Relaxed surfaces of Pb3Hf2O10 (Pbcn)

Miller indices refer to the conventional cell with roughly a = 24.9 Å, b = 5.9 Å, c = 5.4 Å. A slab's termination, or an adsorbate's site, needn't be the most stable one. Unless it was free, the lattice is the bulk crystal's, which may come from another functional.

A (110) slab (16 Hf, 80 O and 24 Pb atoms), relaxed in r2SCAN with the first 48 atoms held:
120
Lattice="5.3662 0 0 0 25.5965 0 0 0 26.8458" pbc="T T F"
O 0.45 5.359 11.318
O 2.234 18.158 11.318
O 3.051 10.397 11.357
O 4.998 23.195 11.357
Pb 1.342 11.7 11.623
Pb 1.342 24.498 11.623
Pb 4.013 1.57 11.799
Pb 4.036 14.368 11.799
O 2.2 2.776 11.929
O 0.484 15.575 11.929
O 5.003 7.741 12.05
O 3.046 20.54 12.05
O 0.348 0.515 12.6
O 3.133 5.664 12.61
O 2.335 13.313 12.6
O 4.917 18.462 12.61
Hf 1.361 6.773 12.686
Hf 1.322 19.571 12.686
Pb 4.013 9.391 12.972
Pb 4.036 22.189 12.972
O 4.883 3.08 13.218
O 0.348 10.693 13.218
O 3.167 15.879 13.218
O 2.335 23.491 13.218
O 3.031 0.757 13.627
O 2.2 8.369 13.628
O 5.018 13.556 13.627
O 0.484 21.168 13.628
Pb 1.33 2.059 13.874
Pb 1.353 14.857 13.874
Hf 4.044 4.677 14.16
O 0.45 5.786 14.235
O 3.031 10.935 14.245
Hf 4.006 17.475 14.16
O 2.234 18.584 14.235
O 5.018 23.733 14.245
O 2.32 3.709 14.796
O 0.363 16.507 14.796
O 4.883 8.673 14.917
O 3.167 21.472 14.917
Pb 1.33 9.88 15.047
Pb 1.353 22.678 15.047
Pb 4.025 12.548 15.223
Pb 4.025 25.347 15.223
O 0.368 1.053 15.489
O 3.133 6.09 15.528
O 2.315 13.851 15.489
O 4.917 18.889 15.528
O 5.325 1.679 7.575
O 2.724 14.478 7.575
O 5.105 12.039 7.832
O 2.944 24.837 7.832
Pb 1.57 0.669 8.397
O 2.84 9.66 8.394
Pb 1.113 13.467 8.397
O 5.209 22.459 8.394
Hf 4.449 3.156 8.614
Hf 3.6 15.954 8.614
O 0.529 4.438 8.652
O 2.154 17.236 8.652
O 2.542 2.419 9.028
O 0.141 15.217 9.028
O 5.117 7.429 9.209
O 2.932 20.228 9.209
Pb 1.4 8.622 9.43
Pb 3.994 11.154 9.442
Pb 1.283 21.42 9.43
Pb 4.056 23.952 9.442
O 3.308 4.78 9.722
O 4.741 17.579 9.722
O 2.334 12.463 9.787
O 0.349 25.261 9.787
O 5.213 2.549 10.307
Hf 1.544 3.947 10.302
O 0.322 10.189 10.342
O 2.836 15.347 10.307
Hf 1.139 16.745 10.302
O 2.361 22.987 10.342
Hf 4.177 6.385 10.649
Hf 3.872 19.183 10.649
O 3.012 0.005 10.703
O 5.037 12.803 10.703
O 2.393 7.445 10.858
O 0.291 20.243 10.858
O 5.076 4.005 15.988
O 2.974 16.803 15.988
O 0.329 11.445 16.143
O 2.354 24.243 16.143
Hf 1.494 5.065 16.196
Hf 1.189 17.863 16.196
O 3.005 1.261 16.504
Hf 4.227 7.503 16.544
O 2.53 8.901 16.538
O 5.044 14.059 16.504
Hf 3.822 20.301 16.544
O 0.153 21.699 16.538
O 0.625 6.669 17.124
O 3.032 11.785 17.058
O 2.058 19.468 17.124
O 5.018 24.583 17.058
Pb 1.31 0.296 17.404
Pb 4.084 2.828 17.416
Pb 1.373 13.094 17.404
Pb 3.966 15.626 17.416
O 2.434 4.021 17.637
O 0.249 16.819 17.637
O 5.225 9.031 17.818
O 2.824 21.829 17.818
O 3.213 7.012 18.194
Hf 1.766 8.294 18.232
O 4.837 19.81 18.194
Hf 0.917 21.092 18.232
Pb 4.253 10.781 18.449
Pb 3.796 23.579 18.449
O 0.157 1.789 18.451
O 2.526 14.588 18.451
O 0.261 12.209 19.014
O 2.422 25.008 19.014
O 2.642 9.77 19.271
O 0.041 22.569 19.271

A (510) slab (24 Hf, 120 O and 36 Pb atoms), relaxed in r2SCAN:
180
Lattice="5.3662 0 0 0 38.5165 0 0 0 25.3027" pbc="T T F"
O 2.353 5.978 7.492
O 0.323 9.969 7.5
O 0.33 25.236 7.492
O 2.36 29.227 7.5
O 0.332 2.076 7.569
O 2.351 21.334 7.569
O 2.411 13.864 7.758
O 0.225 17.494 7.819
O 0.273 33.123 7.758
O 2.458 36.752 7.819
O 4.994 6.93 8.149
O 3.055 26.188 8.149
O 3.044 3.002 8.18
Pb 3.953 4.947 8.238
Pb 4.122 8.901 8.237
O 5.005 22.261 8.18
Pb 4.097 24.205 8.238
Pb 3.928 28.16 8.237
Pb 4.115 1.053 8.345
O 3.12 10.952 8.301
Pb 3.934 20.312 8.345
O 4.93 30.211 8.301
O 4.946 14.689 8.427
O 3.007 18.363 8.372
O 3.103 33.948 8.427
O 5.043 37.621 8.372
Hf 3.893 12.817 8.462
Hf 4.078 16.535 8.543
Hf 4.156 32.075 8.462
Hf 3.971 35.794 8.543
O 2.321 8.463 9.175
O 0.362 27.722 9.175
O 2.305 0.593 9.299
O 0.356 4.526 9.268
O 0.398 12.379 9.265
O 0.379 19.851 9.299
O 2.327 23.784 9.268
O 2.285 31.637 9.265
Pb 1.341 2.621 9.433
Pb 1.37 6.533 9.351
Pb 1.322 10.471 9.392
Hf 1.336 14.268 9.409
O 2.195 16.12 9.413
Hf 1.285 17.996 9.446
Pb 1.342 21.879 9.433
Pb 1.313 25.792 9.351
Pb 1.361 29.729 9.392
Hf 1.347 33.526 9.409
O 0.488 35.378 9.413
Hf 1.398 37.254 9.446
O 3.029 5.367 10.148
O 5.021 24.625 10.148
O 5.033 9.295 10.152
O 3.051 13.231 10.192
O 3.017 28.553 10.152
O 4.998 32.489 10.192
O 4.975 1.586 10.262
O 4.875 17.051 10.276
O 3.074 20.844 10.262
O 3.174 36.309 10.276
O 0.379 6.705 11.256
O 2.277 10.585 11.333
O 2.304 25.963 11.256
O 0.406 29.843 11.333
O 2.348 2.748 11.364
O 0.478 14.378 11.365
O 2.187 18.181 11.398
O 0.335 22.006 11.364
O 2.205 33.636 11.365
O 0.496 37.439 11.398
Pb 4.043 5.59 11.999
O 3.056 7.602 12.043
Pb 4.015 9.498 12.009
Pb 4.006 24.848 11.999
O 4.993 26.86 12.043
Pb 4.034 28.756 12.009
Hf 4.076 1.801 12.082
O 4.977 11.499 12.094
Pb 4.057 13.409 12.101
Hf 3.936 17.304 12.111
Hf 3.973 21.059 12.082
O 3.072 30.758 12.094
Pb 3.992 32.667 12.101
Hf 4.114 36.562 12.111
O 5.04 3.711 12.166
O 3.16 15.433 12.231
O 4.878 19.226 12.225
O 3.01 22.969 12.166
O 4.889 34.691 12.231
O 3.172 38.485 12.225
O 0.489 1.368 13.078
O 2.206 5.162 13.072
O 0.327 16.884 13.137
O 2.195 20.627 13.078
O 0.477 24.42 13.072
O 2.357 36.142 13.137
Hf 1.431 3.291 13.191
Pb 1.309 7.186 13.202
O 0.389 9.095 13.209
Hf 1.29 18.793 13.22
Hf 1.253 22.549 13.191
Pb 1.374 26.444 13.202
O 2.294 28.354 13.209
Hf 1.393 38.052 13.22
Pb 1.351 11.097 13.294
O 2.31 12.992 13.259
Pb 1.323 15.005 13.303
Pb 1.332 30.355 13.294
O 0.373 32.251 13.259
Pb 1.36 34.263 13.303
O 3.179 2.414 13.905
O 4.889 6.217 13.938
O 3.019 17.847 13.938
O 4.87 21.672 13.905
O 3.161 25.475 13.938
O 5.031 37.105 13.938
O 3.089 10.01 13.97
O 4.988 13.89 14.047
O 4.96 29.268 13.97
O 3.062 33.148 14.047
O 0.491 3.544 15.027
O 0.391 19.009 15.041
O 2.192 22.802 15.027
O 2.292 38.267 15.041
O 2.315 7.364 15.111
O 0.368 26.622 15.111
O 0.334 11.3 15.15
O 2.337 15.228 15.155
O 2.349 30.558 15.15
O 0.346 34.486 15.155
Hf 4.082 2.599 15.856
O 3.171 4.475 15.889
Hf 4.03 6.327 15.894
Pb 4.044 10.124 15.91
Pb 4.025 17.974 15.87
Hf 3.968 21.857 15.856
O 4.878 23.733 15.889
Hf 4.019 25.585 15.894
Pb 4.005 29.382 15.91
Pb 4.024 37.232 15.87
O 4.988 0.743 16.004
O 4.968 8.216 16.038
Pb 3.996 14.061 15.952
O 5.01 16.068 16.034
O 3.062 20.001 16.004
O 3.081 27.474 16.038
Pb 4.053 33.32 15.952
O 3.039 35.327 16.034
O 3.045 12.131 16.128
O 5.005 31.389 16.128
Hf 1.288 4.059 16.76
Hf 1.473 7.778 16.841
Hf 1.395 23.318 16.76
Hf 1.21 27.036 16.841
O 2.36 2.232 16.931
O 0.42 5.905 16.875
O 0.324 21.49 16.931
O 2.263 25.164 16.875
Pb 1.432 0.283 16.958
O 2.247 9.642 17.002
Pb 1.251 19.541 16.958
O 0.436 28.901 17.002
Pb 1.245 11.693 17.065
Pb 1.414 15.648 17.065
O 2.322 17.592 17.123
Pb 1.438 30.952 17.065
Pb 1.269 34.906 17.065
O 0.361 36.851 17.123
O 0.372 13.665 17.154
O 2.311 32.923 17.154
O 5.141 3.101 17.483
O 2.956 6.73 17.545
O 2.908 22.359 17.483
O 5.094 25.989 17.545
O 5.034 18.519 17.734
O 3.015 37.777 17.734
O 5.043 10.626 17.803
O 3.013 14.617 17.811
O 3.006 29.884 17.803
O 5.037 33.875 17.811

A (010) slab (16 Hf, 80 O and 24 Pb atoms), relaxed in r2SCAN:
120
Lattice="5.3662 0 0 0 24.9131 0 0 0 25.6945" pbc="T T F"
O 2.839 1.298 7.42
O 5.21 23.615 7.42
O 2.836 11.192 7.458
O 5.213 13.721 7.458
O 5.272 8.609 7.581
O 2.777 16.305 7.581
O 5.135 3.802 7.662
O 2.866 6.263 7.708
O 5.183 18.65 7.708
O 2.915 21.111 7.662
Pb 1.343 2.546 8.147
Pb 1.34 22.367 8.147
Pb 1.342 12.457 8.187
Hf 1.351 7.427 8.292
Hf 1.332 17.486 8.292
Pb 4.025 0 8.738
Pb 4.04 9.899 8.74
Pb 4.009 15.015 8.74
Hf 4.003 5.042 8.845
Hf 4.047 19.871 8.845
O 0.304 1.194 9.377
O 2.364 3.92 9.372
O 0.356 6.134 9.364
O 2.33 8.716 9.375
O 0.296 11.116 9.421
O 2.387 13.797 9.421
O 0.353 16.197 9.375
O 2.327 18.779 9.364
O 0.319 20.994 9.372
O 2.379 23.719 9.377
O 3.019 1.211 10.408
O 3.018 11.106 10.411
O 5.032 13.807 10.411
O 5.03 23.702 10.408
O 5.003 3.937 10.51
O 4.962 8.733 10.548
O 3.087 16.18 10.548
O 3.046 20.977 10.51
O 3.103 6.094 10.568
O 4.946 18.819 10.568
Pb 1.342 0 11.016
Hf 1.352 5.002 10.963
Pb 1.343 9.912 11.042
Pb 1.34 15.001 11.042
Hf 1.331 19.911 10.963
Pb 4.025 12.457 11.715
Pb 4.006 2.541 11.752
Hf 4.064 7.41 11.818
Hf 3.985 17.504 11.818
Pb 4.044 22.372 11.752
O 2.2 3.681 12.218
O 0.458 6.341 12.217
O 2.225 18.572 12.217
O 0.483 21.232 12.218
O 0.34 1.337 12.326
O 2.359 8.508 12.283
O 0.353 11.258 12.346
O 2.33 13.655 12.346
O 0.324 16.405 12.283
O 2.343 23.576 12.326
O 3.037 11.258 13.349
O 5.013 13.655 13.349
O 3.023 1.337 13.369
O 5.042 8.508 13.411
O 3.008 16.405 13.411
O 5.026 23.576 13.369
O 4.883 3.681 13.477
O 3.142 6.341 13.478
O 4.908 18.572 13.478
O 3.166 21.232 13.477
Pb 1.323 2.541 13.943
Hf 1.381 7.41 13.876
Hf 1.302 17.504 13.876
Pb 1.361 22.372 13.943
Pb 1.342 12.457 13.979
Pb 4.025 0 14.679
Hf 4.035 5.002 14.731
Pb 4.026 9.912 14.652
Pb 4.023 15.001 14.652
Hf 4.014 19.911 14.731
O 0.42 6.094 15.126
O 2.279 8.733 15.146
O 0.404 16.18 15.146
O 2.263 18.819 15.126
O 2.32 3.937 15.185
O 0.363 20.977 15.185
O 0.336 1.211 15.287
O 0.335 11.106 15.283
O 2.349 13.807 15.283
O 2.347 23.702 15.287
O 2.987 1.194 16.318
O 5.047 3.92 16.323
O 3.039 6.134 16.33
O 5.013 8.716 16.319
O 2.979 11.116 16.274
O 5.07 13.797 16.274
O 3.036 16.197 16.319
O 5.01 18.779 16.33
O 3.002 20.994 16.323
O 5.063 23.719 16.318
Hf 1.319 5.042 16.85
Hf 1.364 19.871 16.85
Pb 1.342 0 16.957
Pb 1.357 9.899 16.955
Pb 1.326 15.015 16.955
Hf 4.035 7.427 17.402
Hf 4.015 17.486 17.402
Pb 4.026 2.546 17.548
Pb 4.025 12.457 17.507
Pb 4.023 22.367 17.548
O 2.451 3.802 18.032
O 0.183 6.263 17.986
O 2.5 18.65 17.986
O 0.232 21.111 18.032
O 2.589 8.609 18.113
O 0.094 16.305 18.113
O 0.153 11.192 18.236
O 2.53 13.721 18.236
O 0.156 1.298 18.274
O 2.527 23.615 18.274

A (310) slab (24 Hf, 120 O and 36 Pb atoms), relaxed in r2SCAN:
180
Lattice="5.3662 0 0 0 30.5171 0 0 0 31.7676" pbc="T T F"
O 5.175 17.645 7.41
O 0.429 20.822 7.447
Pb 4.27 19.542 7.922
O 3.2 21.519 8.35
O 2.402 24.658 8.394
O 2.407 18.968 8.651
Pb 1.259 17.167 8.774
Pb 3.985 23.458 8.844
O 2.871 15.963 8.993
Pb 1.417 20.912 9.372
O 4.973 25.443 9.403
O 2.77 10.193 9.51
O 2.173 13.144 9.608
O 0.346 28.399 9.563
O 0.413 22.806 9.669
O 5.161 19.456 9.876
Hf 3.623 11.926 10.041
Hf 4.215 27.231 9.987
Pb 1.403 24.714 10.361
O 3.176 29.065 10.441
O 4.714 13.822 10.469
O 0.165 16.673 10.514
O 2.514 1.432 10.566
O 5.102 8.136 10.631
O 0.166 11.37 10.646
Pb 1.215 9.53 10.668
O 2.349 26.6 10.676
Hf 3.758 15.607 10.752
O 3.03 23.335 10.778
Hf 4.028 0.324 11.024
O 5.095 2.138 11.346
Hf 1.107 13.213 11.286
O 2.278 20.53 11.291
Hf 1.411 28.413 11.272
O 0.411 5.228 11.4
O 2.845 17.453 11.42
Pb 3.97 19.266 11.675
O 0.552 30.208 11.734
O 2.834 11.941 11.834
O 2.068 14.961 11.777
O 5.057 27.204 11.767
Pb 4.191 4.041 11.862
O 3.116 5.986 12.18
O 4.965 21.205 12.222
O 0.41 24.325 12.246
Hf 1.458 1.512 12.267
O 2.406 9.033 12.342
Pb 4.175 7.804 12.526
Hf 1.16 16.738 12.467
O 2.37 3.343 12.628
Pb 4.03 23.075 12.621
O 0.366 18.597 12.722
O 3.234 0.373 12.827
O 4.738 15.732 12.77
O 5.118 9.768 13.137
O 0.375 12.796 13.218
O 3.08 24.997 13.207
O 2.241 28.022 13.191
Pb 1.429 5.292 13.326
Pb 1.28 20.539 13.365
Pb 4.03 11.586 13.624
Pb 4.014 26.872 13.619
O 0.465 7.15 13.741
O 3.079 19.395 13.727
O 2.279 22.39 13.706
O 5.049 4.058 13.847
O 0.559 1.175 14.195
O 2.132 16.457 14.247
O 3.116 13.544 14.341
Pb 1.331 24.327 14.287
O 4.924 28.799 14.334
Pb 1.439 9.028 14.354
O 3.193 7.798 14.596
Hf 3.911 15.394 14.604
O 4.974 23.048 14.606
Hf 4.176 0.142 14.662
O 2.309 10.935 14.683
O 0.388 26.195 14.666
O 2.428 4.897 15.21
O 0.278 20.16 15.235
O 3.247 1.974 15.284
Pb 1.301 12.874 15.27
O 4.833 17.221 15.315
Pb 1.394 28.134 15.258
O 0.291 14.745 15.531
O 2.413 29.992 15.527
O 5.003 11.564 15.606
Hf 3.926 19.047 15.558
O 3.063 26.815 15.587
Hf 4.148 3.782 15.651
Hf 1.465 1.298 16.117
O 5.096 5.605 16.24
O 0.38 8.782 16.18
Hf 1.242 16.55 16.21
O 2.974 20.852 16.237
O 2.32 24.033 16.161
O 0.564 3.106 16.483
Pb 4.077 7.463 16.51
O 2.961 15.437 16.532
O 2.149 18.375 16.452
Pb 3.985 22.722 16.497
O 5.111 0.183 16.558
Hf 1.493 4.938 17.106
O 3.071 9.401 17.102
O 4.993 24.662 17.085
O 2.291 12.549 17.161
Hf 1.228 20.203 17.164
O 0.51 27.799 17.172
O 2.241 6.797 17.434
O 0.433 22.053 17.426
Pb 4.122 26.569 17.413
Pb 4.014 11.27 17.481
O 4.815 19.14 17.52
O 3.243 3.904 17.573
O 2.366 1.022 17.921
O 0.396 16.202 18.04
O 3.148 28.447 18.027
Pb 1.331 8.724 18.149
O 4.962 13.206 18.062
Pb 1.346 24.011 18.144
Pb 3.963 15.058 18.402
Pb 4.112 30.305 18.442
O 3.058 22.801 18.55
O 4.924 7.575 18.577
O 0.397 10.6 18.56
O 2.435 25.829 18.63
O 0.551 4.706 18.941
O 3.05 16.999 19.045
O 2.055 19.865 18.998
O 5.053 1.737 19.139
Pb 1.347 12.521 19.147
Pb 1.492 27.793 19.241
Hf 3.843 18.859 19.301
O 5.089 26.564 19.426
Hf 4.141 3.568 19.5
O 3.093 11.272 19.522
O 2.282 14.391 19.546
O 0.433 29.611 19.588
Pb 1.508 1.038 19.906
O 0.151 23.656 19.933
O 3.236 5.389 20.033
O 2.373 8.393 20.001
O 4.751 20.635 19.991
Pb 1.287 16.331 20.092
O 0.161 18.144 20.347
O 2.411 2.941 20.422
O 3.094 30.369 20.368
Hf 4.094 7.184 20.496
O 4.961 15.067 20.477
Hf 3.79 22.384 20.482
Hf 1.344 4.756 20.744
O 0.347 12.261 20.99
Hf 1.075 19.99 21.016
O 5.032 8.997 21.092
O 2.849 24.227 21.121
Pb 3.898 26.067 21.1
O 2.419 27.461 21.136
O 5.197 3.647 21.202
O 0.493 6.532 21.326
O 2.848 18.923 21.253
O 2.031 21.775 21.299
Pb 4.087 10.883 21.406
Hf 0.939 23.67 21.726
Hf 1.532 8.366 21.781
O 2.478 16.141 21.892
O 3.096 12.79 22.098
O 3.029 7.198 22.205
O 4.856 22.453 22.16
O 0.087 25.404 22.258
O 2.29 10.154 22.365
Pb 4.1 14.685 22.396
O 0.188 19.633 22.774
Pb 1.302 12.138 22.924
Pb 3.942 18.429 22.994
O 5.09 16.629 23.116
O 5.085 10.939 23.374
O 0.517 14.078 23.417
Pb 1.587 16.054 23.846
O 3.112 14.775 24.321
O 2.492 17.952 24.358

A (210) slab (16 Hf, 80 O and 24 Pb atoms), relaxed in r2SCAN with the first 54 atoms held:
120
Lattice="5.3662 0 0 0 27.5449 0 0 0 28.2122" pbc="T T F"
O 4.998 11.331 11.727
O 0.368 8.696 11.797
Pb 4.036 21.019 11.889
O 2.335 22.343 11.859
O 2.32 0.813 12.196
O 0.484 14.332 12.241
Hf 1.322 18.399 12.152
O 4.917 17.298 12.308
O 3.133 3.295 12.417
Pb 4.036 13.124 12.364
Pb 1.342 10.478 12.746
O 0.484 20.155 12.742
O 3.051 9.148 12.756
O 5.018 22.793 12.814
O 2.32 6.187 12.909
Hf 4.044 5.033 13.014
Hf 1.361 2.475 13.167
O 5.003 1.321 13.272
O 2.335 12.259 13.367
O 3.167 14.897 13.439
Pb 4.025 24.575 13.434
O 0.368 25.904 13.425
O 0.45 4.212 13.764
Pb 1.353 21.928 13.817
O 2.234 17.754 13.873
O 3.167 20.721 13.94
O 5.003 6.694 13.985
Hf 4.006 16.654 14.029
O 5.018 12.709 14.322
Pb 1.353 14.034 14.292
O 3.051 26.356 14.384
Pb 4.013 8.499 14.545
O 0.348 9.824 14.516
O 2.315 23.721 14.454
Hf 1.361 5.879 14.809
O 2.2 1.812 14.898
O 0.363 15.839 14.852
Pb 4.013 0.605 15.021
O 3.133 4.779 14.965
O 4.917 18.321 15.074
O 2.2 7.636 15.399
O 4.998 24.174 15.413
Pb 1.342 25.503 15.403
O 3.031 10.274 15.47
O 0.363 21.212 15.566
Hf 4.006 20.058 15.671
Hf 1.322 17.5 15.824
O 3.046 16.346 15.929
O 0.348 27.284 16.024
O 4.883 2.377 16.096
Pb 4.025 12.055 16.091
O 2.315 13.385 16.081
O 2.234 19.238 16.421
Pb 1.33 9.409 16.474
O 5.282 20.199 7.4
O 0.506 23.298 8.066
O 2.695 12.335 8.202
Pb 4.347 21.954 8.282
O 2.997 18.215 8.627
Pb 1.389 19.45 8.607
O 2.146 15.251 8.695
Hf 3.586 13.979 8.921
O 5.061 10.009 9.001
O 2.504 21.242 8.953
O 3.238 23.805 9.045
Pb 1.101 11.499 9.231
O 0.123 13.343 9.5
O 2.333 26.865 9.61
O 4.724 15.799 9.692
Pb 3.963 25.66 9.847
O 2.8 7.742 10.047
Pb 1.47 23.062 10.004
O 0.303 18.636 10.226
O 5.237 21.527 10.185
Hf 3.894 17.553 10.298
Hf 1.135 15.113 10.412
O 0.359 24.82 10.63
O 2.822 13.748 10.703
O 4.923 27.473 10.727
Pb 3.98 9.425 10.767
O 2.336 10.824 10.788
O 2.18 16.733 11.144
Pb 1.313 6.913 11.214
O 0.377 2.731 11.345
O 5.006 5.748 11.336
O 2.994 19.257 11.279
Hf 4.166 1.663 11.516
Pb 1.355 26.596 11.586
O 2.977 25.136 11.7
O 0.461 5.345 16.546
O 4.936 8.203 16.65
O 2.973 21.685 16.699
Pb 1.378 1.523 16.833
Hf 4.054 4.117 16.825
O 3.006 0.299 17.022
O 5.059 13.804 17.037
Pb 3.926 23.511 17.109
O 0.323 11.167 17.244
O 2.38 24.849 17.217
Hf 1.104 20.942 17.35
O 0.381 16.765 17.506
O 4.97 19.764 17.478
O 2.342 3.323 17.617
Pb 4.082 15.594 17.597
O 3.208 5.806 17.748
O 3.028 11.7 18.043
O 0.188 22.626 18.029
Pb 1.412 13.108 18.102
O 2.538 8.78 18.155
Hf 1.299 5.021 18.312
O 5.135 3.852 18.518
Hf 4.217 7.438 18.488
O 2.617 14.773 18.796
O 0.629 6.721 19.185
O 5.228 9.174 19.424
Pb 4.297 11.052 19.587
Hf 1.781 8.583 19.947
O 0.308 12.56 19.866
O 3.184 7.271 20.194
O 2.686 10.228 20.619
